Relaxed surfaces of Co7NiSi16 (Fm-3m)

Miller indices refer to the conventional cell with roughly a = 10.7 Å. A slab's termination, or an adsorbate's site, needn't be the most stable one. Unless it was free, the lattice is the bulk crystal's, which may come from another functional.

A (111) slab (14 Co, 2 Ni and 32 Si atoms), relaxed in r2SCAN with the first 32 atoms held:
48
Lattice="7.5231 0 0 -3.7616 6.5152 0 0 0 24.7762" pbc="T T F"
Si 1.878 1.085 5.885
Si 5.645 1.085 5.885
Si 0 4.343 5.89
Si 3.762 4.346 5.885
Co 0 0 6.545
Co 3.762 0.001 6.547
Co 1.881 3.257 6.547
Co 5.642 3.257 6.547
Si 0 2.17 7.292
Si 3.762 2.172 7.262
Si -1.882 5.43 7.292
Si 1.882 5.43 7.292
Si 0 0 8.825
Si -1.861 3.269 8.822
Si 1.861 3.269 8.822
Si 0 6.492 8.822
Co 0 2.172 9.598
Ni 3.762 2.172 9.598
Co -1.881 5.429 9.598
Co 1.881 5.429 9.598
Si 1.861 1.074 10.374
Si 5.662 1.074 10.374
Si 0 4.343 10.37
Si 3.762 4.366 10.374
Si 0 2.176 11.903
Si 3.762 2.172 11.925
Si -1.877 5.427 11.903
Si 1.877 5.427 11.903
Co 1.881 1.086 12.669
Co 5.642 1.086 12.669
Co 0 4.343 12.669
Co 3.762 4.343 12.669
Si 0 0 13.42
Si -1.88 3.258 13.446
Si 1.88 3.258 13.446
Si 0 6.514 13.446
Si 1.894 1.093 14.969
Si 5.629 1.093 14.969
Si 0 4.343 14.963
Si 3.762 4.328 14.969
Ni 0 0 15.742
Co 3.762 0.004 15.731
Co 1.884 3.256 15.731
Co 5.639 3.256 15.731
Si 0 2.212 16.402
Si 3.762 2.172 16.388
Si -1.846 5.409 16.402
Si 1.846 5.409 16.402

A (111) slab with N added as an adsorbate (14 Co, 1 N, 2 Ni and 32 Si atoms), relaxed in r2SCAN with the first 32 atoms held:
49
Lattice="7.5231 0 0 -3.7616 6.5152 0 0 0 24.7762" pbc="T T F"
Si 0 2.211 5.881
Si 3.762 2.172 5.897
Si -1.846 5.41 5.881
Si 1.846 5.41 5.881
Ni 0 0 6.538
Co 3.762 0.004 6.552
Co 1.884 3.256 6.552
Co 5.639 3.256 6.552
Si 1.894 1.093 7.312
Si 5.629 1.093 7.312
Si 0 4.343 7.315
Si 3.762 4.328 7.312
Si -1.877 3.26 8.841
Si 1.877 3.26 8.841
Si 0 6.511 8.841
Si 0 0 8.864
Co 1.881 1.086 9.607
Co 5.642 1.086 9.607
Co 0 4.343 9.607
Co 3.762 4.343 9.607
Si 0 2.176 10.374
Si 3.762 2.172 10.351
Si -1.877 5.427 10.374
Si 1.877 5.427 10.374
Si 1.861 1.074 11.903
Si 5.662 1.074 11.903
Si 0 4.343 11.906
Si 3.762 4.366 11.903
Co 0 2.172 12.679
Ni 3.762 2.172 12.679
Co -1.881 5.429 12.679
Co 1.881 5.429 12.679
Si 0.001 0.003 13.442
Si -1.863 3.277 13.432
Si 1.884 3.27 13.408
Si -0.003 6.487 13.434
Si 0.08 2.201 14.935
Si 1.869 5.385 14.912
Si 3.75 2.138 14.979
Si -1.939 5.416 14.986
Co 1.887 3.244 15.717
Co 5.632 3.264 15.734
Co -0.051 6.483 15.721
Co 7.493 0.025 15.808
N 6.499 1.685 16.249
Si 1.913 1.09 16.332
Si 0.048 4.36 16.313
Si 3.761 4.356 16.32
Si 5.471 0.473 16.8

A (111) slab with N added as an adsorbate (14 Co, 1 N, 2 Ni and 32 Si atoms), relaxed in r2SCAN with the first 32 atoms held:
49
Lattice="7.5231 0 0 -3.7616 6.5152 0 0 0 24.7762" pbc="T T F"
Si 1.878 1.085 5.885
Si 5.645 1.085 5.885
Si 0 4.343 5.89
Si 3.762 4.346 5.885
Co 0 0 6.545
Co 3.762 0.001 6.547
Co 1.881 3.257 6.547
Co 5.642 3.257 6.547
Si 0 2.17 7.292
Si 3.762 2.172 7.262
Si -1.882 5.43 7.292
Si 1.882 5.43 7.292
Si 0 0 8.825
Si -1.861 3.269 8.822
Si 1.861 3.269 8.822
Si 0 6.492 8.822
Co 0 2.172 9.598
Ni 3.762 2.172 9.598
Co -1.881 5.429 9.598
Co 1.881 5.429 9.598
Si 1.861 1.074 10.374
Si 5.662 1.074 10.374
Si 0 4.343 10.37
Si 3.762 4.366 10.374
Si 0 2.176 11.903
Si 3.762 2.172 11.925
Si -1.877 5.427 11.903
Si 1.877 5.427 11.903
Co 1.881 1.086 12.669
Co 5.642 1.086 12.669
Co 0 4.343 12.669
Co 3.762 4.343 12.669
Si -1.877 3.252 13.43
Si 1.881 3.26 13.422
Si -0.021 6.511 13.398
Si 3.762 6.509 13.385
Si 1.912 1.107 14.934
Si 5.555 1.059 14.935
Si -0.001 4.379 14.896
Si 3.807 4.334 14.963
Co 3.762 0 15.714
Co 1.922 3.271 15.726
Ni 3.78 6.47 15.727
Co 5.644 3.241 15.792
N 6.592 1.535 16.306
Si 3.715 2.151 16.341
Si 1.802 5.385 16.332
Si -1.847 5.397 16.37
Si 0.153 2.731 16.743

A (111) slab (14 Co, 2 Ni and 32 Si atoms), relaxed in r2SCAN with the first 32 atoms held:
48
Lattice="7.5231 0 0 -3.7616 6.5152 0 0 0 24.7762" pbc="T T F"
Si 0 2.211 5.881
Si 3.762 2.172 5.897
Si -1.846 5.41 5.881
Si 1.846 5.41 5.881
Ni 0 0 6.538
Co 3.762 0.004 6.552
Co 1.884 3.256 6.552
Co 5.639 3.256 6.552
Si 1.894 1.093 7.312
Si 5.629 1.093 7.312
Si 0 4.343 7.315
Si 3.762 4.328 7.312
Si -1.877 3.26 8.841
Si 1.877 3.26 8.841
Si 0 6.511 8.841
Si 0 0 8.864
Co 1.881 1.086 9.607
Co 5.642 1.086 9.607
Co 0 4.343 9.607
Co 3.762 4.343 9.607
Si 0 2.176 10.374
Si 3.762 2.172 10.351
Si -1.877 5.427 10.374
Si 1.877 5.427 10.374
Si 1.861 1.074 11.903
Si 5.662 1.074 11.903
Si 0 4.343 11.906
Si 3.762 4.366 11.903
Co 0 2.172 12.679
Ni 3.762 2.172 12.679
Co -1.881 5.429 12.679
Co 1.881 5.429 12.679
Si 0 0 13.437
Si -1.859 3.27 13.44
Si 1.859 3.27 13.441
Si 0 6.491 13.44
Si 0.001 2.172 14.981
Si 3.762 2.174 15.013
Si -1.882 5.433 14.982
Si 1.883 5.432 14.982
Co 0 0.003 15.724
Co 3.762 0.004 15.721
Co -1.881 3.26 15.722
Co 1.882 3.26 15.722
Si 1.878 1.087 16.377
Si 5.646 1.087 16.376
Si 0 4.346 16.373
Si 3.762 4.349 16.377

A (111) slab with O added as an adsorbate (14 Co, 2 Ni, 1 O and 32 Si atoms), relaxed in r2SCAN with the first 32 atoms held:
49
Lattice="7.5231 0 0 -3.7616 6.5152 0 0 0 24.7762" pbc="T T F"
Si 0 2.211 5.881
Si 3.762 2.172 5.897
Si -1.846 5.41 5.881
Si 1.846 5.41 5.881
Ni 0 0 6.538
Co 3.762 0.004 6.552
Co 1.884 3.256 6.552
Co 5.639 3.256 6.552
Si 1.894 1.093 7.312
Si 5.629 1.093 7.312
Si 0 4.343 7.315
Si 3.762 4.328 7.312
Si -1.877 3.26 8.841
Si 1.877 3.26 8.841
Si 0 6.511 8.841
Si 0 0 8.864
Co 1.881 1.086 9.607
Co 5.642 1.086 9.607
Co 0 4.343 9.607
Co 3.762 4.343 9.607
Si 0 2.176 10.374
Si 3.762 2.172 10.351
Si -1.877 5.427 10.374
Si 1.877 5.427 10.374
Si 1.861 1.074 11.903
Si 5.662 1.074 11.903
Si 0 4.343 11.906
Si 3.762 4.366 11.903
Co 0 2.172 12.679
Ni 3.762 2.172 12.679
Co -1.881 5.429 12.679
Co 1.881 5.429 12.679
Si 7.512 0.006 13.428
Si -1.863 3.27 13.421
Si -0.002 6.494 13.421
Si 1.863 3.268 13.492
Si -1.901 5.441 14.938
Si -0.009 2.191 14.975
Si 3.728 2.191 15.021
Si 1.859 5.427 14.975
Co 7.495 0.016 15.711
Co -1.882 3.272 15.697
Co -0.013 6.509 15.697
Co 1.892 3.251 15.862
Si 5.623 1.097 16.321
Si 1.878 1 16.363
Si 3.834 4.389 16.363
Si -0.121 4.413 16.527
O 0.981 3.777 17.507

A (111) slab with O added as an adsorbate (14 Co, 2 Ni, 1 O and 32 Si atoms), relaxed in r2SCAN with the first 32 atoms held:
49
Lattice="7.5231 0 0 -3.7616 6.5152 0 0 0 24.7762" pbc="T T F"
Si 1.878 1.085 5.885
Si 5.645 1.085 5.885
Si 0 4.343 5.89
Si 3.762 4.346 5.885
Co 0 0 6.545
Co 3.762 0.001 6.547
Co 1.881 3.257 6.547
Co 5.642 3.257 6.547
Si 0 2.17 7.292
Si 3.762 2.172 7.262
Si -1.882 5.43 7.292
Si 1.882 5.43 7.292
Si 0 0 8.825
Si -1.861 3.269 8.822
Si 1.861 3.269 8.822
Si 0 6.492 8.822
Co 0 2.172 9.598
Ni 3.762 2.172 9.598
Co -1.881 5.429 9.598
Co 1.881 5.429 9.598
Si 1.861 1.074 10.374
Si 5.662 1.074 10.374
Si 0 4.343 10.37
Si 3.762 4.366 10.374
Si 0 2.176 11.903
Si 3.762 2.172 11.925
Si -1.877 5.427 11.903
Si 1.877 5.427 11.903
Co 1.881 1.086 12.669
Co 5.642 1.086 12.669
Co 0 4.343 12.669
Co 3.762 4.343 12.669
Si 0.006 0.002 13.387
Si -1.869 3.252 13.424
Si 1.877 3.254 13.412
Si -0.006 6.514 13.474
Si 3.777 4.313 14.922
Si 1.912 1.073 14.971
Si 5.623 1.074 14.956
Si 0.016 4.349 14.952
Co -1.866 3.243 15.718
Co 1.886 3.259 15.703
Ni 3.744 6.499 15.711
Co 3.738 0.011 15.858
Si 0.009 2.197 16.349
Si 3.751 2.251 16.373
Si -1.933 5.377 16.375
Si 1.948 5.339 16.524
O 0.893 6.011 17.526

A (111) slab with O added as an adsorbate (14 Co, 2 Ni, 1 O and 32 Si atoms), relaxed in r2SCAN with the first 32 atoms held:
49
Lattice="7.5231 0 0 -3.7616 6.5152 0 0 0 24.7762" pbc="T T F"
Si 1.878 1.085 5.885
Si 5.645 1.085 5.885
Si 0 4.343 5.89
Si 3.762 4.346 5.885
Co 0 0 6.545
Co 3.762 0.001 6.547
Co 1.881 3.257 6.547
Co 5.642 3.257 6.547
Si 0 2.17 7.292
Si 3.762 2.172 7.262
Si -1.882 5.43 7.292
Si 1.882 5.43 7.292
Si 0 0 8.825
Si -1.861 3.269 8.822
Si 1.861 3.269 8.822
Si 0 6.492 8.822
Co 0 2.172 9.598
Ni 3.762 2.172 9.598
Co -1.881 5.429 9.598
Co 1.881 5.429 9.598
Si 1.861 1.074 10.374
Si 5.662 1.074 10.374
Si 0 4.343 10.37
Si 3.762 4.366 10.374
Si 0 2.176 11.903
Si 3.762 2.172 11.925
Si -1.877 5.427 11.903
Si 1.877 5.427 11.903
Co 1.881 1.086 12.669
Co 5.642 1.086 12.669
Co 0 4.343 12.669
Co 3.762 4.343 12.669
Si 3.763 0 13.417
Si -1.88 3.257 13.417
Si 1.888 3.253 13.425
Si 7.52 0.002 13.454
Si 0.001 4.343 14.918
Si 1.896 1.085 14.952
Si 5.647 1.083 14.973
Si 3.769 4.331 14.952
Co 1.895 3.249 15.718
Co -1.886 3.275 15.711
Co -0.018 6.511 15.711
Ni 7.492 0.018 15.85
Si 3.773 2.165 16.34
Si -0.013 2.301 16.387
Si 1.762 5.376 16.387
Si -1.767 5.364 16.565
O -2.882 6.007 17.519

A (111) slab (14 Co, 2 Ni and 32 Si atoms), relaxed in HSE06+D4 with the first 32 atoms held:
48
Lattice="7.5231 0 0 -3.7616 6.5152 0 0 0 24.7762" pbc="T T F"
Si 0 2.211 5.881
Si 3.762 2.172 5.897
Si -1.846 5.41 5.881
Si 1.846 5.41 5.881
Ni 0 0 6.538
Co 3.762 0.004 6.552
Co 1.884 3.256 6.552
Co 5.639 3.256 6.552
Si 1.894 1.093 7.312
Si 5.629 1.093 7.312
Si 0 4.343 7.315
Si 3.762 4.328 7.312
Si -1.877 3.26 8.841
Si 1.877 3.26 8.841
Si 0 6.511 8.841
Si 0 0 8.864
Co 1.881 1.086 9.607
Co 5.642 1.086 9.607
Co 0 4.343 9.607
Co 3.762 4.343 9.607
Si 0 2.176 10.374
Si 3.762 2.172 10.351
Si -1.877 5.427 10.374
Si 1.877 5.427 10.374
Si 1.861 1.074 11.903
Si 5.662 1.074 11.903
Si 0 4.343 11.906
Si 3.762 4.366 11.903
Co 0 2.172 12.679
Ni 3.762 2.172 12.679
Co -1.881 5.429 12.679
Co 1.881 5.429 12.679
Si 0 0 13.433
Si -1.855 3.272 13.434
Si 1.855 3.272 13.434
Si 0 6.486 13.434
Si 0 2.169 14.951
Si 3.762 2.172 14.981
Si -1.883 5.431 14.951
Si 1.883 5.431 14.951
Co 0 0 15.684
Co 3.762 0.001 15.677
Co 1.882 3.257 15.677
Co 5.641 3.257 15.677
Si 1.878 1.084 16.336
Si 5.645 1.084 16.336
Si 0 4.343 16.325
Si 3.762 4.347 16.336

A (111) slab with N added as an adsorbate (14 Co, 1 N, 2 Ni and 32 Si atoms), relaxed in HSE06+D4 with the first 32 atoms held:
49
Lattice="7.5231 0 0 -3.7616 6.5152 0 0 0 24.7762" pbc="T T F"
Si 0 2.211 5.881
Si 3.762 2.172 5.897
Si -1.846 5.41 5.881
Si 1.846 5.41 5.881
Ni 0 0 6.538
Co 3.762 0.004 6.552
Co 1.884 3.256 6.552
Co 5.639 3.256 6.552
Si 1.894 1.093 7.312
Si 5.629 1.093 7.312
Si 0 4.343 7.315
Si 3.762 4.328 7.312
Si -1.877 3.26 8.841
Si 1.877 3.26 8.841
Si 0 6.511 8.841
Si 0 0 8.864
Co 1.881 1.086 9.607
Co 5.642 1.086 9.607
Co 0 4.343 9.607
Co 3.762 4.343 9.607
Si 0 2.176 10.374
Si 3.762 2.172 10.351
Si -1.877 5.427 10.374
Si 1.877 5.427 10.374
Si 1.861 1.074 11.903
Si 5.662 1.074 11.903
Si 0 4.343 11.906
Si 3.762 4.366 11.903
Co 0 2.172 12.679
Ni 3.762 2.172 12.679
Co -1.881 5.429 12.679
Co 1.881 5.429 12.679
Si 0.005 0.005 13.419
Si -1.859 3.28 13.413
Si 1.888 3.272 13.375
Si -0.007 6.481 13.405
Si 3.757 2.123 14.943
Si 0.09 2.199 14.892
Si -1.945 5.411 14.946
Si 1.872 5.381 14.868
Co 1.902 3.241 15.653
Co 5.633 3.261 15.697
Co -0.059 6.472 15.67
Co 7.492 0.035 15.768
Si 1.915 1.094 16.249
N 6.528 1.706 16.21
Si 0.08 4.356 16.244
Si 3.763 4.377 16.228
Si 5.445 0.519 16.668

A (111) slab with O added as an adsorbate (14 Co, 2 Ni, 1 O and 32 Si atoms), relaxed in HSE06+D4 with the first 32 atoms held:
49
Lattice="7.5231 0 0 -3.7616 6.5152 0 0 0 24.7762" pbc="T T F"
Si 0 2.211 5.881
Si 3.762 2.172 5.897
Si -1.846 5.41 5.881
Si 1.846 5.41 5.881
Ni 0 0 6.538
Co 3.762 0.004 6.552
Co 1.884 3.256 6.552
Co 5.639 3.256 6.552
Si 1.894 1.093 7.312
Si 5.629 1.093 7.312
Si 0 4.343 7.315
Si 3.762 4.328 7.312
Si -1.877 3.26 8.841
Si 1.877 3.26 8.841
Si 0 6.511 8.841
Si 0 0 8.864
Co 1.881 1.086 9.607
Co 5.642 1.086 9.607
Co 0 4.343 9.607
Co 3.762 4.343 9.607
Si 0 2.176 10.374
Si 3.762 2.172 10.351
Si -1.877 5.427 10.374
Si 1.877 5.427 10.374
Si 1.861 1.074 11.903
Si 5.662 1.074 11.903
Si 0 4.343 11.906
Si 3.762 4.366 11.903
Co 0 2.172 12.679
Ni 3.762 2.172 12.679
Co -1.881 5.429 12.679
Co 1.881 5.429 12.679
Si 7.508 0.009 13.404
Si -1.866 3.27 13.405
Si -0.003 6.496 13.405
Si 1.868 3.265 13.476
Si -0.026 2.198 14.943
Si -1.911 5.447 14.905
Si 1.845 5.439 14.943
Si 3.71 2.202 14.958
Co 3.731 0.008 15.655
Co 7.48 0.025 15.652
Co 5.62 3.28 15.655
Co 1.885 3.255 15.82
Si 5.612 1.103 16.237
Si 1.857 0.996 16.307
Si 3.828 4.41 16.307
Si -0.137 4.423 16.463
O 0.96 3.789 17.434

A (111) slab (14 Co, 2 Ni and 32 Si atoms), relaxed in RPBE with the first 32 atoms held:
48
Lattice="7.6303 0 0 -3.8152 6.6081 0 0 0 24.9298" pbc="T T F"
Si 0 2.162 5.879
Si 3.815 2.203 5.897
Si -1.943 5.527 5.879
Si 1.943 5.527 5.879
Ni 0 4.405 6.543
Co 1.911 1.103 6.563
Co 5.72 1.103 6.563
Co 3.815 4.402 6.563
Si 0 0 7.337
Si 3.815 0.015 7.334
Si 1.921 3.296 7.334
Si 5.709 3.296 7.334
Si 1.904 1.099 8.885
Si 5.726 1.099 8.885
Si 0 4.405 8.909
Si 3.815 4.41 8.885
Co 0 0 9.662
Co 3.815 0 9.662
Co -1.908 3.304 9.662
Co 1.908 3.304 9.662
Si 0 2.198 10.44
Si 3.815 2.203 10.415
Si -1.911 5.509 10.44
Si 1.911 5.509 10.44
Si 0 0 11.994
Si -1.887 3.316 11.99
Si 1.887 3.316 11.99
Si 0 6.584 11.99
Co 0 2.203 12.777
Ni 3.815 2.203 12.777
Co -1.908 5.507 12.777
Co 1.908 5.507 12.777
Si 1.887 1.089 13.565
Si 5.744 1.089 13.565
Si 0 4.405 13.561
Si 3.815 4.43 13.565
Si 0 2.205 15.115
Si 3.815 2.203 15.147
Si -1.906 5.506 15.115
Si 1.906 5.506 15.115
Co 1.908 1.102 15.873
Co 5.722 1.102 15.873
Co 0 4.405 15.875
Co 3.815 4.405 15.873
Si 0 0 16.542
Si -1.905 3.305 16.548
Si 1.905 3.305 16.548
Si 0 6.605 16.548

A (111) slab with O added as an adsorbate (14 Co, 2 Ni, 1 O and 32 Si atoms), relaxed in RPBE with the first 32 atoms held:
49
Lattice="7.6303 0 0 -3.8152 6.6081 0 0 0 24.9298" pbc="T T F"
Si 0 2.162 5.879
Si 3.815 2.203 5.897
Si -1.943 5.527 5.879
Si 1.943 5.527 5.879
Ni 0 4.405 6.543
Co 1.911 1.103 6.563
Co 5.72 1.103 6.563
Co 3.815 4.402 6.563
Si 0 0 7.337
Si 3.815 0.015 7.334
Si 1.921 3.296 7.334
Si 5.709 3.296 7.334
Si 1.904 1.099 8.885
Si 5.726 1.099 8.885
Si 0 4.405 8.909
Si 3.815 4.41 8.885
Co 0 0 9.662
Co 3.815 0 9.662
Co -1.908 3.304 9.662
Co 1.908 3.304 9.662
Si 0 2.198 10.44
Si 3.815 2.203 10.415
Si -1.911 5.509 10.44
Si 1.911 5.509 10.44
Si 0 0 11.994
Si -1.887 3.316 11.99
Si 1.887 3.316 11.99
Si 0 6.584 11.99
Co 0 2.203 12.777
Ni 3.815 2.203 12.777
Co -1.908 5.507 12.777
Co 1.908 5.507 12.777
Si 1.888 1.088 13.526
Si 0.012 4.399 13.535
Si 3.816 4.429 13.526
Si 5.744 1.089 13.607
Si 0.003 2.184 15.107
Si -1.887 5.495 15.067
Si 1.926 5.513 15.107
Si 3.847 2.184 15.155
Co 1.904 1.087 15.833
Co 3.826 4.415 15.833
Co 0.026 4.39 15.852
Co 5.706 1.111 16.016
Si 1.929 3.292 16.469
Si -1.91 3.391 16.521
Si -0.077 6.566 16.521
Si -3.695 6.539 16.683
O 6.646 0.568 17.693

A (111) slab with O added as an adsorbate (14 Co, 2 Ni, 1 O and 32 Si atoms), relaxed in RPBE with the first 32 atoms held:
49
Lattice="7.6303 0 0 -3.8152 6.6081 0 0 0 24.9298" pbc="T T F"
Si 0 0 5.888
Si -1.905 3.305 5.882
Si 1.905 3.305 5.882
Si 0 6.605 5.882
Co 1.908 1.102 6.557
Co 5.722 1.102 6.557
Co 0 4.405 6.555
Co 3.815 4.405 6.557
Si 0 2.205 7.315
Si 3.815 2.203 7.283
Si -1.906 5.506 7.315
Si 1.906 5.506 7.315
Si 1.887 1.089 8.865
Si 5.744 1.089 8.865
Si 0 4.405 8.869
Si 3.815 4.43 8.865
Co 0 2.203 9.652
Ni 3.815 2.203 9.652
Co -1.908 5.507 9.652
Co 1.908 5.507 9.652
Si 0 0 10.436
Si -1.887 3.316 10.44
Si 1.887 3.316 10.44
Si 0 6.584 10.44
Si 0 2.198 11.99
Si 3.815 2.203 12.014
Si -1.911 5.509 11.99
Si 1.911 5.509 11.99
Co 0 0 12.767
Co 3.815 0 12.767
Co -1.908 3.304 12.767
Co 1.908 3.304 12.767
Si 5.724 1.087 13.532
Si 0.004 4.403 13.494
Si 3.811 4.408 13.517
Si 1.903 1.105 13.59
Si 3.791 0.019 15.089
Si 1.911 3.273 15.102
Si 5.703 3.273 15.051
Si -3.8 6.605 15.084
Co 3.821 4.407 15.837
Co 5.716 1.082 15.86
Ni -0.027 4.42 15.854
Co 1.904 1.137 16.01
Si -0.072 2.226 16.532
Si 3.876 2.257 16.526
Si 1.936 5.511 16.498
Si -1.957 5.41 16.682
O 1.915 0.055 17.713

A (111) slab with O added as an adsorbate (14 Co, 2 Ni, 1 O and 32 Si atoms), relaxed in RPBE with the first 32 atoms held:
49
Lattice="7.6303 0 0 -3.8152 6.6081 0 0 0 24.9298" pbc="T T F"
Si 0 0 5.888
Si -1.905 3.305 5.882
Si 1.905 3.305 5.882
Si 0 6.605 5.882
Co 1.908 1.102 6.557
Co 5.722 1.102 6.557
Co 0 4.405 6.555
Co 3.815 4.405 6.557
Si 0 2.205 7.315
Si 3.815 2.203 7.283
Si -1.906 5.506 7.315
Si 1.906 5.506 7.315
Si 1.887 1.089 8.865
Si 5.744 1.089 8.865
Si 0 4.405 8.869
Si 3.815 4.43 8.865
Co 0 2.203 9.652
Ni 3.815 2.203 9.652
Co -1.908 5.507 9.652
Co 1.908 5.507 9.652
Si 0 0 10.436
Si -1.887 3.316 10.44
Si 1.887 3.316 10.44
Si 0 6.584 10.44
Si 0 2.198 11.99
Si 3.815 2.203 12.014
Si -1.911 5.509 11.99
Si 1.911 5.509 11.99
Co 0 0 12.767
Co 3.815 0 12.767
Co -1.908 3.304 12.767
Co 1.908 3.304 12.767
Si 1.908 1.102 13.523
Si 5.714 1.106 13.534
Si 3.815 4.405 13.522
Si 0.002 4.404 13.571
Si -0.001 0.001 15.047
Si 3.813 0.006 15.083
Si 1.904 3.304 15.106
Si 5.716 3.307 15.083
Co 1.919 1.074 15.847
Co 3.839 4.408 15.845
Co 5.711 1.111 15.86
Ni 0.037 4.385 16.013
Si 0.022 2.071 16.54
Si 3.803 2.211 16.482
Si 2.033 5.558 16.541
Si -2.021 5.567 16.718
O -0.912 4.934 17.719

A (111) slab with CO added as an adsorbate (1 C, 14 Co, 2 Ni, 1 O and 32 Si atoms), relaxed in RPBE with the first 32 atoms held:
50
Lattice="7.6303 0 0 -3.8152 6.6081 0 0 0 24.9298" pbc="T T F"
Si 0 2.162 5.879
Si 3.815 2.203 5.897
Si -1.943 5.527 5.879
Si 1.943 5.527 5.879
Ni 0 4.405 6.543
Co 1.911 1.103 6.563
Co 5.72 1.103 6.563
Co 3.815 4.402 6.563
Si 0 0 7.337
Si 3.815 0.015 7.334
Si 1.921 3.296 7.334
Si 5.709 3.296 7.334
Si 1.904 1.099 8.885
Si 5.726 1.099 8.885
Si 0 4.405 8.909
Si 3.815 4.41 8.885
Co 0 0 9.662
Co 3.815 0 9.662
Co -1.908 3.304 9.662
Co 1.908 3.304 9.662
Si 0 2.198 10.44
Si 3.815 2.203 10.415
Si -1.911 5.509 10.44
Si 1.911 5.509 10.44
Si 0 0 11.994
Si -1.887 3.316 11.99
Si 1.887 3.316 11.99
Si 0 6.584 11.99
Co 0 2.203 12.777
Ni 3.815 2.203 12.777
Co -1.908 5.507 12.777
Co 1.908 5.507 12.777
Si 1.878 1.084 13.54
Si 5.752 1.084 13.539
Si 3.815 4.439 13.54
Si 0 4.405 13.593
Si 0 2.227 15.114
Si 3.815 2.203 15.061
Si -1.887 5.494 15.114
Si 1.886 5.494 15.114
Co 1.907 1.101 15.856
Co 5.723 1.101 15.856
Co 3.815 4.406 15.856
Co 0 4.406 16.198
Si 0 0 16.478
Si 3.815 0.105 16.519
Si 1.999 3.251 16.519
Si 5.631 3.251 16.519
C -0.001 4.407 17.961
O -0.002 4.408 19.127

A (111) slab with CO added as an adsorbate (1 C, 14 Co, 2 Ni, 1 O and 32 Si atoms), relaxed in RPBE with the first 32 atoms held:
50
Lattice="7.6303 0 0 -3.8152 6.6081 0 0 0 24.9298" pbc="T T F"
Si 0 0 5.888
Si -1.905 3.305 5.882
Si 1.905 3.305 5.882
Si 0 6.605 5.882
Co 1.908 1.102 6.557
Co 5.722 1.102 6.557
Co 0 4.405 6.555
Co 3.815 4.405 6.557
Si 0 2.205 7.315
Si 3.815 2.203 7.283
Si -1.906 5.506 7.315
Si 1.906 5.506 7.315
Si 1.887 1.089 8.865
Si 5.744 1.089 8.865
Si 0 4.405 8.869
Si 3.815 4.43 8.865
Co 0 2.203 9.652
Ni 3.815 2.203 9.652
Co -1.908 5.507 9.652
Co 1.908 5.507 9.652
Si 0 0 10.436
Si -1.887 3.316 10.44
Si 1.887 3.316 10.44
Si 0 6.584 10.44
Si 0 2.198 11.99
Si 3.815 2.203 12.014
Si -1.911 5.509 11.99
Si 1.911 5.509 11.99
Co 0 0 12.767
Co 3.815 0 12.767
Co -1.908 3.304 12.767
Co 1.908 3.304 12.767
Si 1.905 1.092 13.522
Si -0.004 4.408 13.498
Si 3.821 4.412 13.522
Si 5.726 1.1 13.559
Si 1.919 3.297 15.02
Si 3.832 0.028 15.094
Si 7.606 0.014 15.092
Si 5.707 3.277 15.094
Co 1.909 1.104 15.859
Ni -0.007 4.41 15.877
Co 3.814 4.404 15.86
Co 5.716 1.106 16.185
Si 0.09 2.226 16.513
Si 3.721 2.257 16.506
Si 1.932 5.418 16.513
Si -1.947 5.53 16.485
C 5.697 1.121 17.946
O 5.689 1.129 19.113

A (111) slab (14 Co, 2 Ni and 32 Si atoms), relaxed in RPBE with the first 24 atoms held:
48
Lattice="7.6303 0 0 -3.8152 6.6081 0 0 0 24.9298" pbc="T T F"
Si 0 0 5.888
Si -1.905 3.305 5.882
Si 1.905 3.305 5.882
Si 0 6.605 5.882
Co 1.908 1.102 6.557
Co 5.722 1.102 6.557
Co 0 4.405 6.555
Co 3.815 4.405 6.557
Si 0 2.205 7.315
Si 3.815 2.203 7.283
Si -1.906 5.506 7.315
Si 1.906 5.506 7.315
Si 1.887 1.089 8.865
Si 5.744 1.089 8.865
Si 0 4.405 8.869
Si 3.815 4.43 8.865
Co 0 2.203 9.652
Ni 3.815 2.203 9.652
Co -1.908 5.507 9.652
Co 1.908 5.507 9.652
Si 0 0 10.436
Si -1.887 3.316 10.44
Si 1.887 3.316 10.44
Si 0 6.584 10.44
Si 0 2.2 12.002
Si 3.815 2.203 12.027
Si -1.91 5.508 12.002
Si 1.91 5.508 12.002
Co 0 0 12.751
Co -1.906 3.305 12.754
Co 1.906 3.305 12.754
Co 0 6.606 12.754
Si 1.906 1.101 13.546
Si 5.724 1.101 13.546
Si 0 4.405 13.526
Si 3.815 4.407 13.546
Si 0 0 15.085
Si 3.815 0.015 15.092
Si 1.92 3.297 15.092
Si 5.71 3.297 15.092
Co 1.911 1.103 15.863
Co 5.72 1.103 15.863
Ni 0 4.405 15.885
Co 3.815 4.402 15.863
Si 3.815 2.203 16.533
Si 0 2.16 16.552
Si -1.945 5.528 16.552
Si 1.945 5.528 16.552

A (111) slab with N added as an adsorbate (14 Co, 1 N, 2 Ni and 32 Si atoms), relaxed in RPBE with the first 24 atoms held:
49
Lattice="7.6303 0 0 -3.8152 6.6081 0 0 0 24.9298" pbc="T T F"
Si 0 2.162 5.879
Si 3.815 2.203 5.897
Si -1.943 5.527 5.879
Si 1.943 5.527 5.879
Ni 0 4.405 6.543
Co 1.911 1.103 6.563
Co 5.72 1.103 6.563
Co 3.815 4.402 6.563
Si 0 0 7.337
Si 3.815 0.015 7.334
Si 1.921 3.296 7.334
Si 5.709 3.296 7.334
Si 1.904 1.099 8.885
Si 5.726 1.099 8.885
Si 0 4.405 8.909
Si 3.815 4.41 8.885
Co 0 0 9.662
Co 3.815 0 9.662
Co -1.908 3.304 9.662
Co 1.908 3.304 9.662
Si 0 2.198 10.44
Si 3.815 2.203 10.415
Si -1.911 5.509 10.44
Si 1.911 5.509 10.44
Si 0.009 0 12.001
Si -1.88 3.326 11.999
Si 1.879 3.304 11.984
Si 0.001 6.574 11.975
Co 0.003 2.212 12.803
Ni 3.812 2.189 12.762
Co -1.896 5.515 12.82
Co 1.905 5.485 12.763
Si 5.746 1.078 13.532
Si 3.804 4.401 13.52
Si 1.884 1.1 13.559
Si 0.001 4.406 13.57
Si 1.948 5.491 15.041
Si 0.045 2.246 15.133
Si 3.849 2.197 15.105
Si -1.964 5.452 15.094
Co 5.77 1.124 15.847
Co 1.916 1.119 15.898
Co 3.823 4.394 15.864
Co -0.002 4.438 15.967
N -0.957 6.161 16.432
Si 1.9 3.316 16.491
Si 5.703 3.27 16.487
Si 3.775 6.579 16.463
Si 0.636 6.434 16.998
